Relaxed surfaces of Sc13Ge16 (Cmcm)

Miller indices refer to the conventional cell with roughly a = 4.0 Å, b = 145.8 Å, c = 3.8 Å. A slab's termination, or an adsorbate's site, needn't be the most stable one. Unless it was free, the lattice is the bulk crystal's, which may come from another functional.

A (010) slab (32 Ge and 26 Sc atoms), relaxed in r2SCAN with the first 50 atoms held:
58
Lattice="3.7783 0 0 0 3.9779 0 0 0 85.3828" pbc="T T F"
Sc 0.945 1.989 12.494
Ge 2.834 0 12.971
Ge 0.945 0 14.782
Sc 2.834 1.989 15.258
Sc 0.945 0 17.544
Ge 2.834 1.989 18.022
Ge 0.945 1.989 19.84
Sc 2.834 0 20.303
Sc 0.945 1.989 22.601
Ge 2.834 0 23.082
Ge 0.945 0 24.836
Sc 2.834 1.989 25.491
Ge 2.834 0 27.642
Ge 0.945 1.989 27.738
Sc 0.945 0 29.889
Ge 2.834 1.989 30.544
Ge 0.945 1.989 32.298
Sc 2.834 0 32.779
Sc 0.945 1.989 35.077
Ge 2.834 0 35.539
Ge 0.945 0 37.358
Sc 2.834 1.989 37.836
Sc 0.945 0 40.121
Ge 2.834 1.989 40.598
Ge 0.945 1.989 42.418
Sc 2.834 0 42.88
Sc 0.945 1.989 45.178
Ge 2.834 0 45.659
Ge 0.945 0 47.413
Sc 2.834 1.989 48.068
Ge 2.834 0 50.219
Ge 0.945 1.989 50.315
Sc 0.945 0 52.465
Ge 2.834 1.989 53.121
Ge 0.945 1.989 54.875
Sc 2.834 0 55.356
Sc 0.945 1.989 57.654
Ge 2.834 0 58.116
Ge 0.945 0 59.935
Sc 2.834 1.989 60.413
Sc 0.945 0 62.698
Ge 2.834 1.989 63.175
Ge 0.945 1.989 64.994
Sc 2.834 0 65.457
Sc 0.945 1.989 67.755
Ge 2.834 0 68.236
Ge 0.945 0 69.99
Sc 2.834 1.989 70.645
Ge 2.834 0 72.795
Ge 0.945 1.989 72.891
Sc 0.945 0 7.576
Ge 2.834 1.989 7.794
Ge 0.945 1.989 9.732
Sc 2.834 0 10.201
Sc 0.945 0 75.015
Ge 2.834 1.989 75.673
Ge 0.945 1.989 77.53
Sc 2.834 0 77.733

A (010) slab (32 Ge and 26 Sc atoms), relaxed in r2SCAN with the first 50 atoms held:
58
Lattice="3.7783 0 0 0 3.9779 0 0 0 85.396" pbc="T T F"
Sc 0.945 1.989 12.507
Ge 2.834 0 12.988
Ge 0.945 0 14.742
Sc 2.834 1.989 15.397
Ge 2.834 0 17.548
Ge 0.945 1.989 17.644
Sc 0.945 0 19.794
Ge 2.834 1.989 20.45
Ge 0.945 1.989 22.204
Sc 2.834 0 22.685
Sc 0.945 1.989 24.983
Ge 2.834 0 25.445
Ge 0.945 0 27.264
Sc 2.834 1.989 27.742
Sc 0.945 0 30.027
Ge 2.834 1.989 30.504
Ge 0.945 1.989 32.324
Sc 2.834 0 32.786
Sc 0.945 1.989 35.084
Ge 2.834 0 35.565
Ge 0.945 0 37.319
Sc 2.834 1.989 37.974
Ge 2.834 0 40.125
Ge 0.945 1.989 40.22
Sc 0.945 0 42.371
Ge 2.834 1.989 43.027
Ge 0.945 1.989 44.78
Sc 2.834 0 45.262
Sc 0.945 1.989 47.56
Ge 2.834 0 48.022
Ge 0.945 0 49.841
Sc 2.834 1.989 50.319
Sc 0.945 0 52.604
Ge 2.834 1.989 53.081
Ge 0.945 1.989 54.892
Sc 2.834 0 55.369
Sc 0.945 1.989 57.654
Ge 2.834 0 58.132
Ge 0.945 0 59.95
Sc 2.834 1.989 60.413
Sc 0.945 0 62.711
Ge 2.834 1.989 63.192
Ge 0.945 1.989 64.946
Sc 2.834 0 65.602
Ge 0.945 0 67.848
Ge 2.834 1.989 67.752
Sc 0.945 1.989 69.999
Ge 2.834 0 70.654
Ge 0.945 0 72.408
Sc 2.834 1.989 72.889
Sc 0.945 0 7.585
Ge 2.834 1.989 7.8
Ge 0.945 1.989 9.747
Sc 2.834 0 10.204
Sc 0.945 0 75.193
Ge 2.834 1.989 75.651
Ge 0.945 1.989 77.596
Sc 2.834 0 77.816

A (151) slab (128 Ge and 104 Sc atoms), relaxed in r2SCAN:
232
Lattice="5.4863 0 0 -1.7244 73.1025 0 0 0 25.7777" pbc="T T F"
Ge 2.466 10.289 7.634
Ge 3.658 50.609 7.584
Ge 2.323 38.879 7.666
Ge 2.204 68.107 7.74
Sc 0.843 51.216 7.839
Ge 0.915 53.961 7.833
Sc -0.431 38.135 7.903
Sc 5.217 10.864 7.961
Ge 1.1 27.895 7.96
Sc 3.566 53.36 8.004
Sc -0.617 68.735 8.012
Ge -0.546 71.52 7.996
Ge -0.27 15.99 8.087
Sc 3.772 28.495 8.211
Sc 2.119 70.851 8.161
Sc 2.484 15.34 8.311
Ge 3.817 31.246 8.262
Ge -0.395 45.495 8.342
Sc 0.985 30.65 8.394
Ge 3.961 5.139 8.509
Sc 2.295 46.054 8.599
Ge 2.178 48.832 8.571
Ge 0.49 58.126 8.638
Ge 3.657 63.06 8.556
Sc 1.164 5.69 8.745
Ge 1.069 8.474 8.703
Ge 2.53 22.747 8.7
Ge 3.2 58.786 8.711
Sc -0.577 48.282 8.81
Sc 0.846 63.548 8.808
Ge 0.751 66.345 8.763
Sc 3.785 7.939 8.946
Ge -0.376 26.1 8.929
Ge 3.698 35.672 8.877
Sc -0.267 23.312 8.958
Ge 0.938 35.888 8.978
Sc 3.491 65.813 8.997
Ge 0.909 40.404 9.051
Ge -0.505 55.597 9.081
Ge 1.215 12.935 9.152
Ge 3.955 13.098 9.165
Sc 2.352 25.544 9.166
Ge 5.202 0.01 9.275
Sc 3.644 40.815 9.341
Ge 3.656 43.665 9.338
Ge 3.823 17.615 9.435
Ge 2.49 3.314 9.52
Ge 2.385 32.899 9.527
Sc 2.236 56.129 9.509
Ge 2.255 61.218 9.533
Sc 2.459 0.471 9.59
Sc 0.911 43.202 9.555
Sc 5.225 2.821 9.749
Sc 1.058 18.055 9.74
Ge 1.088 20.913 9.698
Sc -0.489 60.588 9.85
Sc 3.826 20.438 9.919
Sc -0.371 33.425 9.921
Sc 2.393 37.893 10.433
Ge 0.925 50.451 10.449
Sc 3.64 50.927 10.428
Ge -0.179 10.022 10.504
Sc 2.534 10.645 10.542
Ge -0.318 38.537 10.553
Sc 0.904 53.216 10.581
Ge -0.511 67.966 10.613
Sc 2.212 68.472 10.587
Ge 3.668 53.681 10.717
Sc -0.52 70.717 10.744
Ge 3.848 27.717 10.813
Sc 1.075 28.196 10.802
Ge 2.24 71.213 10.846
Sc -0.199 15.139 10.886
Ge 2.578 15.783 10.947
Sc 3.839 30.466 10.988
Ge 1.128 30.992 11.101
Ge 3.655 58.118 11.149
Ge 2.385 45.301 11.201
Sc -0.367 45.784 11.174
Ge 0.906 58.34 11.159
Sc 3.989 5.432 11.326
Ge 1.254 4.978 11.362
Ge 0.941 62.835 11.445
Sc 3.678 63.29 11.379
Sc 2.561 23.043 11.527
Ge 1.099 35.435 11.512
Ge 3.921 35.665 11.457
Sc 2.344 48.051 11.452
Ge -0.405 48.52 11.542
Sc 1.214 7.706 11.585
Ge -0.173 22.554 11.555
Ge 3.953 8.193 11.673
Sc 0.914 65.613 11.661
Ge 3.657 66.047 11.732
Ge 4.1 12.691 11.798
Ge 1.358 12.913 11.809
Sc -0.215 25.307 11.807
Ge 2.521 25.778 11.898
Ge 3.795 40.143 11.998
Sc 1.074 40.595 12.009
Sc -0.398 55.915 12.147
Sc 5.405 0.269 12.237
Sc 3.815 42.924 12.209
Ge 2.329 55.312 12.157
Ge 0.925 72.926 12.245
Ge 1.067 43.336 12.284
Sc 2.679 2.588 12.398
Ge 1.229 17.398 12.397
Sc 3.984 17.864 12.398
Ge 5.412 3.032 12.473
Sc 2.518 33.221 12.523
Sc 2.36 60.358 12.482
Sc 1.262 20.181 12.565
Ge 3.995 20.599 12.645
Ge -0.241 32.573 12.566
Ge -0.389 60.944 12.587
Ge 3.78 50.194 13.133
Ge 2.678 9.849 13.19
Ge 2.53 38.219 13.211
Sc 1.027 50.612 13.213
Sc -0.071 10.435 13.296
Sc -0.229 37.571 13.254
Ge 2.363 67.76 13.305
Sc 3.791 52.928 13.38
Ge 1.06 53.395 13.381
Sc -0.391 68.205 13.38
Ge 1.222 27.457 13.494
Sc 2.37 70.523 13.541
Ge -0.36 70.969 13.533
Sc 2.687 14.878 13.631
Ge -0.04 15.48 13.621
Sc 3.96 27.869 13.569
Sc 1.215 30.198 13.769
Ge 3.981 30.649 13.78
Ge -0.232 45.014 13.88
Ge 4.118 4.745 14.045
Sc 2.504 45.486 13.971
Ge 0.931 57.879 13.968
Ge 3.675 58.102 13.98
Sc 1.375 5.18 14.117
Ge 3.823 62.6 14.105
Ge 2.694 22.273 14.235
Ge 2.462 48.238 14.223
Sc 1.075 63.086 14.192
Ge 1.347 7.957 14.333
Sc -0.055 22.741 14.326
Ge 3.854 35.128 14.321
Ge 1.19 35.357 14.266
Sc -0.272 47.75 14.251
Sc 4.098 7.503 14.399
Ge 1.035 65.815 14.416
Sc 3.786 65.36 14.451
Ge 1.383 12.453 14.619
Ge 4.121 12.675 14.629
Sc 2.656 25.008 14.604
Ge -0.096 25.492 14.577
Ge 1.161 39.8 14.676
Sc 3.936 40.327 14.79
Ge -0.289 55.01 14.83
Sc 2.488 55.653 14.891
Ge -1.676 72.682 14.931
Sc 2.809 0.075 15.034
Sc 1.214 42.597 14.976
Ge 3.927 43.075 14.965
Ge 4.107 17.112 15.061
Sc 0.077 2.321 15.191
Ge 2.8 2.826 15.165
Sc 1.385 17.577 15.197
Ge 2.607 32.255 15.225
Sc -0.245 60.147 15.236
Sc 4.135 19.865 15.35
Ge 1.364 20.341 15.329
Sc -0.104 32.9 15.345
Ge 2.468 60.77 15.274
Sc 2.778 10.204 15.928
Sc 2.66 37.368 15.857
Sc 3.949 50.355 15.859
Sc 1.231 52.738 16.038
Sc 2.55 67.972 16.029
Ge 1.201 49.88 16.08
Ge 0.034 9.575 16.245
Sc 1.378 27.591 16.223
Sc -0.17 70.322 16.188
Sc 0.053 14.664 16.268
Ge -0.096 37.894 16.251
Ge 3.952 53.177 16.343
Ge -0.202 67.478 16.258
Ge 4.12 27.127 16.44
Sc 4.132 29.977 16.436
Ge 2.573 70.783 16.503
Sc -0.063 45.249 16.612
Ge 3.821 57.695 16.613
Ge 1.074 57.858 16.626
Ge 2.794 15.196 16.697
Ge 1.38 30.389 16.727
Sc 4.284 4.98 16.781
Ge 1.351 34.905 16.8
Ge 2.665 44.693 16.848
Sc 2.556 47.481 16.82
Sc 3.991 62.853 16.832
Ge 4.077 35.121 16.901
Ge 1.538 4.448 17.014
Sc 1.443 7.244 16.97
Sc 2.866 22.51 16.968
Sc 1.125 65.102 17.033
Ge 4.575 12.007 17.067
Ge 1.799 12.667 17.14
Ge -0.241 48.046 17.078
Ge 1.22 62.319 17.075
Ge 4.118 7.733 17.222
Ge 0.111 21.96 17.207
Sc -0.007 24.739 17.179
Ge 3.815 65.654 17.269
Ge 2.684 25.298 17.436
Sc 1.304 40.142 17.383
Ge 3.958 39.546 17.516
Sc -0.195 55.453 17.467
Sc 4.003 42.298 17.567
Sc -1.554 73.044 17.616
Ge 2.559 54.802 17.691
Sc 2.906 2.057 17.766
Sc 4.209 17.433 17.774
Ge 1.189 42.898 17.818
Sc 2.558 59.929 17.817
Ge 1.11 72.375 17.782
Ge 1.374 16.832 17.944
Sc 1.446 19.577 17.939
Sc 2.72 32.657 17.875
Ge 0.085 2.685 18.037
Ge -0.034 31.913 18.112
Ge -0.177 60.504 18.144
Ge 4.117 20.184 18.194

A (131) slab (128 Ge and 104 Sc atoms), relaxed in r2SCAN:
232
Lattice="5.4863 0 0 1.1599 72.8969 0 0 0 25.6562" pbc="T T F"
Ge 2.307 39.037 7.436
Ge 3.647 63.349 7.487
Sc 5.042 38.307 7.707
Sc 6.292 63.931 7.7
Ge 6.417 66.718 7.662
Ge 1.137 18.09 7.758
Ge 5.064 45.624 7.797
Sc 3.605 66.084 7.806
Ge 0.7 13.87 7.911
Ge 3.87 21.447 7.95
Ge 2.317 49.052 7.949
Ge 2.478 0.486 8.034
Sc 3.785 18.658 8
Sc 2.246 46.272 8.049
Ge 3.014 12.799 8.144
Sc 1.059 20.806 8.111
Sc 4.985 48.385 8.143
Ge 5.223 3.911 8.232
Ge 5.039 55.723 8.237
Sc 5.145 1.129 8.286
Ge 1.115 28.131 8.252
Sc 2.403 3.243 8.415
Ge 2.568 10.315 8.379
Ge 3.833 31.497 8.393
Sc 3.789 28.753 8.472
Sc 1.002 30.907 8.56
Sc 2.296 56.404 8.583
Ge 2.192 61.617 8.59
Ge 5.204 16.294 8.767
Ge 3.686 35.91 8.804
Ge 0.894 40.621 8.752
Sc 5.341 11.352 8.86
Ge 0.946 36.136 8.886
Ge 3.619 43.891 8.905
Sc 4.926 60.979 8.883
Ge 4.936 68.339 8.914
Sc 3.627 41.037 9.026
Sc 2.454 15.717 9.14
Sc 0.878 43.421 9.136
Ge 2.175 71.638 9.099
Ge 2.39 23.08 9.18
Ge 0.871 50.678 9.21
Sc 2.188 68.8 9.211
Ge 5.128 26.385 9.329
Sc 4.92 71.143 9.34
Ge 3.628 53.976 9.366
Ge 3.775 5.519 9.502
Sc 5.131 23.547 9.472
Sc 3.611 51.132 9.49
Sc 2.384 25.892 9.572
Ge 2.402 33.212 9.575
Sc 0.867 53.518 9.591
Ge 0.939 58.643 9.745
Sc 1.032 5.977 9.795
Ge 1.054 8.813 9.794
Ge 3.721 58.528 9.849
Sc 3.822 8.343 9.878
Sc 5.129 33.732 9.951
Sc 2.383 38.196 10.258
Ge 5.154 38.819 10.342
Ge 6.434 63.189 10.323
Sc 3.655 63.723 10.303
Ge 1.092 13.366 10.417
Sc 6.408 65.983 10.425
Ge 3.914 13.566 10.486
Ge 3.694 66.458 10.501
Ge 3.886 17.968 10.644
Sc 1.112 18.451 10.579
Sc 5.08 46.08 10.632
Sc 3.853 20.742 10.72
Ge 2.355 45.579 10.672
Sc 2.337 48.329 10.728
Ge 1.136 21.21 10.799
Ge 5.097 48.823 10.815
Ge 5.266 0.402 10.9
Sc 2.506 0.905 10.866
Sc 5.245 3.153 10.999
Ge 2.522 3.653 11.093
Ge 3.869 28.093 11.106
Sc 1.099 28.57 11.076
Ge 2.36 55.593 11.128
Sc 5.076 56.254 11.116
Sc 3.851 30.845 11.159
Ge 1.14 31.369 11.248
Ge 5.296 10.429 11.447
Sc 2.542 11.137 11.376
Ge 1.101 35.807 11.447
Ge 3.923 36.029 11.384
Sc 2.362 60.749 11.387
Ge 5.094 61.357 11.561
Ge 3.783 40.501 11.714
Sc 1.059 40.948 11.703
Sc 5.318 15.594 11.751
Sc 3.796 43.279 11.799
Ge 2.55 16.168 11.869
Ge 1.044 43.693 11.856
Ge 2.372 68.206 11.875
Sc 5.127 68.655 11.859
Sc 2.38 70.967 11.991
Ge 5.295 22.981 12.147
Sc 2.561 23.441 12.123
Sc 1.052 51.005 12.144
Ge 5.111 71.408 12.06
Sc 5.304 25.744 12.221
Ge 3.783 50.584 12.164
Ge 2.549 26.198 12.288
Sc 3.778 53.324 12.266
Ge 1.023 53.775 12.319
Ge 1.122 58.319 12.35
Ge 1.206 5.395 12.464
Sc 3.953 5.823 12.46
Ge 3.871 58.542 12.533
Sc 1.23 8.156 12.583
Ge 3.965 8.616 12.632
Ge 5.258 33.02 12.637
Sc 2.528 33.651 12.565
Ge 2.517 38.641 13.02
Ge 3.81 63.045 13.024
Ge 3.905 13.119 13.123
Sc 5.247 38.011 13.091
Sc 1.059 63.505 13.074
Sc 3.822 65.838 13.196
Ge 1.083 66.266 13.192
Ge 1.167 13.343 13.306
Ge 1.266 17.887 13.337
Sc 3.998 18.337 13.391
Ge 5.226 45.464 13.368
Sc 2.471 45.918 13.435
Sc 1.237 20.657 13.512
Ge 3.992 21.078 13.493
Sc 5.214 48.22 13.533
Ge 2.48 48.681 13.509
Ge 2.664 0.253 13.596
Sc 5.396 0.695 13.665
Sc 2.649 3.006 13.797
Ge 5.403 3.455 13.781
Ge 1.244 27.968 13.8
Ge 5.225 55.494 13.787
Sc 3.979 28.383 13.857
Ge 3.992 31.161 13.942
Sc 2.458 56.068 13.905
Sc 1.23 30.714 13.953
Ge 2.681 10.305 14.095
Ge 1.188 35.854 14.21
Ge 2.479 61.232 14.209
Sc 5.414 10.912 14.269
Ge 3.853 35.633 14.272
Sc 5.234 60.525 14.28
Ge 1.149 40.293 14.408
Sc 2.699 15.407 14.54
Ge 5.415 16.069 14.528
Sc 3.924 40.817 14.497
Ge 3.906 43.569 14.55
Sc 1.19 43.092 14.58
Ge 5.253 68.009 14.564
Sc 2.53 68.508 14.658
Ge 2.678 22.838 14.841
Sc 5.269 70.756 14.79
Ge 2.509 71.26 14.757
Sc 5.438 23.332 14.929
Ge 1.153 50.451 14.858
Sc 3.923 50.919 14.936
Sc 2.695 25.581 15.024
Ge 5.42 26.083 14.984
Ge 3.89 53.693 15.012
Sc 1.177 53.211 15.077
Ge 4.082 5.204 15.155
Sc 1.368 5.678 15.231
Ge 3.861 58.095 15.17
Ge 1.197 58.295 15.239
Ge 1.341 8.473 15.333
Ge 2.621 32.842 15.314
Sc 4.12 7.939 15.353
Sc 5.393 33.466 15.398
Sc 2.646 37.929 15.705
Ge 4.054 13.134 15.807
Sc 3.954 63.319 15.778
Ge 1.35 13.019 15.911
Ge 1.235 62.849 15.862
Sc 1.257 65.684 15.861
Sc 1.422 18.143 16.066
Ge 5.373 38.449 16.081
Sc 5.392 45.77 16.084
Sc 4.164 20.53 16.166
Sc 2.644 48.115 16.184
Ge 4 66.143 16.154
Sc 2.855 0.519 16.316
Ge 4.147 17.685 16.29
Ge 2.648 45.277 16.327
Sc 0.1 2.861 16.445
Ge 1.418 20.984 16.446
Sc 1.411 28.241 16.52
Ge 5.386 48.581 16.476
Sc 5.321 55.945 16.516
Ge 0.114 0.023 16.557
Sc 4.148 30.625 16.63
Ge 2.839 3.323 16.742
Sc 2.85 10.682 16.774
Ge 4.156 27.77 16.751
Ge 1.343 35.526 16.77
Sc 2.434 60.309 16.796
Ge 1.395 31.04 16.905
Ge 4.09 35.751 16.852
Ge 2.571 55.367 16.889
Ge 5.584 10.044 17.066
Sc 5.479 15.257 17.074
Sc 1.287 40.755 17.096
Sc 3.986 42.908 17.185
Sc 5.372 68.419 17.241
Ge 3.942 40.164 17.263
Ge 5.208 61.346 17.278
Ge 2.737 15.938 17.42
Ge 1.174 43.531 17.405
Ge 2.552 67.75 17.425
Sc 2.63 70.532 17.37
Sc 2.79 23.276 17.514
Sc 1.23 50.856 17.545
Ge 4.762 58.863 17.513
Sc 5.529 25.389 17.607
Ge 5.297 71.175 17.623
Ge 5.458 22.61 17.707
Ge 3.905 50.214 17.707
Sc 3.99 53.003 17.657
Ge 1.589 57.792 17.746
Sc 4.17 5.577 17.85
Ge 2.712 26.037 17.859
Sc 2.733 33.354 17.949
Ge 1.152 53.572 17.898
Ge 1.358 4.944 17.994
Sc 1.483 7.731 17.956
Ge 4.128 8.313 18.169
Ge 5.468 32.624 18.22

A (151) slab (128 Ge and 104 Sc atoms), relaxed in r2SCAN with the first 90 atoms held:
232
Lattice="5.4863 0 0 -1.7244 73.1025 0 0 0 25.5958" pbc="T T F"
Sc 0.055 24.782 10.79
Ge 2.798 25.257 10.835
Ge 4.099 39.599 10.808
Sc 1.356 40.078 10.853
Ge 2.657 54.776 10.861
Sc -0.086 55.428 10.922
Ge 4.24 12.23 10.984
Ge 1.497 12.325 10.993
Sc 4.099 42.366 11.069
Ge 1.356 42.826 11.112
Ge 1.215 72.4 11.143
Sc -1.528 72.875 11.188
Sc 2.657 59.806 11.334
Sc 2.939 2.047 11.402
Ge 0.196 2.523 11.447
Ge 1.497 16.865 11.421
Ge -0.086 60.459 11.395
Sc 4.24 17.344 11.466
Ge 0.055 32.041 11.473
Sc 2.798 32.694 11.534
Sc 1.497 19.632 11.681
Ge 4.24 20.092 11.724
Ge 4.099 49.674 11.756
Sc 1.356 50.134 11.8
Sc 0.055 37.072 11.946
Ge 2.798 37.725 12.008
Sc 4.099 52.422 12.015
Ge 2.657 67.243 12.034
Ge 2.939 9.307 12.085
Sc 0.196 9.96 12.147
Ge 1.356 52.901 12.06
Sc -0.086 67.719 12.079
Sc 2.657 69.994 12.293
Ge -0.086 70.469 12.337
Ge 1.497 26.94 12.369
Sc 4.24 27.4 12.412
Ge 1.356 57.441 12.487
Ge 4.099 57.536 12.496
Sc 2.939 14.338 12.559
Ge 0.196 14.99 12.62
Sc 1.497 29.688 12.627
Ge 0.055 44.509 12.646
Ge 4.24 30.167 12.672
Sc 2.798 44.984 12.691
Sc 0.055 47.259 12.905
Ge 2.798 47.735 12.95
Ge -1.387 62.076 12.923
Ge 4.382 4.205 12.981
Sc 1.638 4.666 13.024
Sc 1.356 62.556 12.969
Ge 4.24 34.707 13.1
Ge 1.497 34.802 13.109
Sc 4.382 6.954 13.24
Sc -1.387 64.844 13.184
Ge 1.356 65.304 13.227
Ge 1.638 7.433 13.285
Ge 2.939 21.775 13.258
Sc 0.196 22.25 13.303
Sc 2.939 24.525 13.517
Ge 1.497 39.342 13.536
Ge 0.196 25.001 13.562
Sc 4.24 39.821 13.581
Ge 0.055 54.519 13.588
Sc 2.798 55.171 13.649
Ge 1.638 11.973 13.712
Ge 4.382 12.068 13.721
Sc 1.497 42.109 13.796
Ge 4.24 42.569 13.839
Ge -1.387 72.143 13.871
Sc 1.356 72.618 13.915
Sc 0.337 1.791 14.13
Ge 4.382 16.608 14.148
Sc 0.055 59.549 14.061
Ge 2.798 60.202 14.123
Ge 3.081 2.267 14.174
Sc 1.638 17.087 14.193
Ge 2.939 31.785 14.2
Sc 0.196 32.438 14.262
Sc 4.382 19.375 14.408
Ge 1.638 19.835 14.452
Ge 1.497 49.418 14.484
Sc 4.24 49.878 14.527
Sc 2.939 36.815 14.674
Ge 0.196 37.468 14.735
Sc 1.497 52.165 14.742
Ge 0.337 9.05 14.813
Ge 4.24 52.645 14.788
Ge 0.055 66.986 14.761
Sc 2.798 67.462 14.806
Sc 3.081 9.703 14.874
Ge 2.672 48.553 7.435
Ge 3.931 62.562 7.421
Ge 4.24 4.607 7.472
Sc -0.094 47.982 7.577
Sc 1.428 5.218 7.715
Ge 1.496 7.971 7.739
Ge 2.772 22.189 7.728
Sc 1.093 63.139 7.655
Ge 1.204 65.934 7.74
Sc 4.152 7.379 7.895
Ge 1.011 35.529 7.924
Sc 3.881 65.293 7.853
Sc -0.046 22.815 8.006
Ge 0.019 25.614 8.047
Ge 1.346 39.849 8.006
Ge -0.174 55.033 8.007
Ge 3.314 34.426 8.124
Sc 2.689 24.94 8.172
Sc 4.004 40.4 8.225
Ge 4.101 43.218 8.309
Ge -1.566 72.569 8.343
Ge 2.838 31.93 8.42
Sc 1.29 42.561 8.442
Sc 2.578 55.692 8.371
Ge 2.762 2.824 8.485
Ge 1.073 12.167 8.478
Ge 3.821 12.858 8.544
Ge 2.488 60.773 8.473
Sc 2.848 0.037 8.553
Ge 4.23 17.122 8.606
Sc 0.002 2.268 8.724
Sc -0.271 60.137 8.727
Sc 1.418 17.602 8.811
Ge 1.329 20.408 8.757
Ge 1.229 50.051 8.813
Sc 0.143 32.962 8.855
Ge 0.086 9.613 9.007
Sc 4.07 19.869 8.985
Ge -0.065 38.009 8.974
Sc 3.967 50.426 9.138
Ge 3.934 53.25 9.121
Ge -0.271 67.499 9.082
Sc 2.674 37.366 9.262
Sc 1.173 52.79 9.314
Sc 2.829 10.181 9.427
Ge 4.063 27.175 9.4
Sc 2.466 67.954 9.385
Ge 2.469 70.767 9.37
Ge 2.833 15.252 9.532
Ge 2.634 44.767 9.649
Sc -0.278 70.281 9.597
Sc 1.319 27.624 9.702
Ge 4.065 57.684 9.726
Ge 1.338 30.441 9.845
Ge 1.241 57.814 9.797
Sc 0.083 14.637 9.853
Sc 4.095 29.966 9.907
Sc -0.113 45.195 10.007
Sc 2.648 47.534 10.12
Ge -0.083 47.937 10.242
Ge 1.247 62.301 10.233
Sc 3.948 62.838 10.242
Ge 1.519 4.457 10.307
Sc 4.234 4.933 10.303
Ge 1.379 34.94 10.4
Sc 1.496 7.242 10.483
Ge 4.169 35.15 10.477
Sc 1.202 65.095 10.464
Ge -1.51 65.574 10.549
Ge 4.261 7.706 10.601
Ge 0.07 22.012 10.578
Sc 2.793 22.515 10.57
Ge 4.362 26.67 15.046
Sc 0.068 69.732 15.029
Ge 2.792 70.235 15.018
Sc 1.65 27.148 15.132
Ge -1.316 57.094 15.119
Sc 0.334 14.128 15.223
Ge 1.475 57.303 15.196
Ge 3.042 14.791 15.297
Sc 4.391 29.405 15.354
Ge 1.605 29.943 15.363
Ge 2.937 44.307 15.354
Sc 0.206 44.71 15.476
Sc 2.966 47.048 15.588
Sc 4.568 4.391 15.721
Ge 1.516 61.805 15.75
Sc -1.242 62.28 15.689
Ge 1.612 34.429 15.799
Ge 1.817 3.92 15.94
Ge 4.275 34.558 15.87
Ge 0.219 47.476 15.947
Sc 1.537 64.623 15.895
Sc 1.84 6.755 15.95
Sc 3.129 21.965 16.001
Ge 4.56 7.196 16.224
Ge 0.377 21.473 16.221
Sc 0.384 24.288 16.21
Ge -1.207 65.071 16.2
Sc 1.681 39.453 16.282
Sc 0.181 54.878 16.334
Ge 1.722 11.838 16.421
Ge 4.477 11.752 16.426
Ge 3.121 24.742 16.519
Ge 4.406 38.994 16.475
Sc 4.373 41.817 16.457
Ge 2.92 54.233 16.62
Sc -1.173 72.403 16.597
Sc 2.71 59.283 16.741
Sc 3.181 1.537 16.761
Ge 1.625 42.193 16.783
Ge 1.56 71.848 16.841
Sc 4.567 16.85 16.867
Sc 3.123 32.106 16.868
Ge 0.381 2.107 16.976
Sc 1.713 19.105 17.045
Ge 1.8 16.318 17.083
Ge 0.365 31.47 17.123
Ge 4.403 19.652 17.246
Sc 0.275 36.551 17.225
Sc 1.564 49.683 17.154
Ge 0.015 60.316 17.175
Ge 4.239 49.025 17.287
Sc 0.411 9.476 17.418
Sc -1.15 51.844 17.371
Sc 0.172 67.313 17.422
Ge -0.461 57.821 17.471
Ge 2.84 66.638 17.549
Ge 3.166 8.748 17.64
Ge 3.027 37.211 17.589
Ge 1.508 52.394 17.589
Sc 2.92 69.441 17.592
Sc 4.454 26.95 17.742
Ge 1.841 56.717 17.673
Sc 3.136 13.888 17.795
Ge 1.645 26.308 17.856
Sc 1.759 29.104 17.94
Ge 0.101 70.069 17.866
Sc 2.948 44.261 18.019
Ge 0.39 14.527 18.143
Ge 4.408 29.681 18.175
Ge 0.181 43.691 18.161
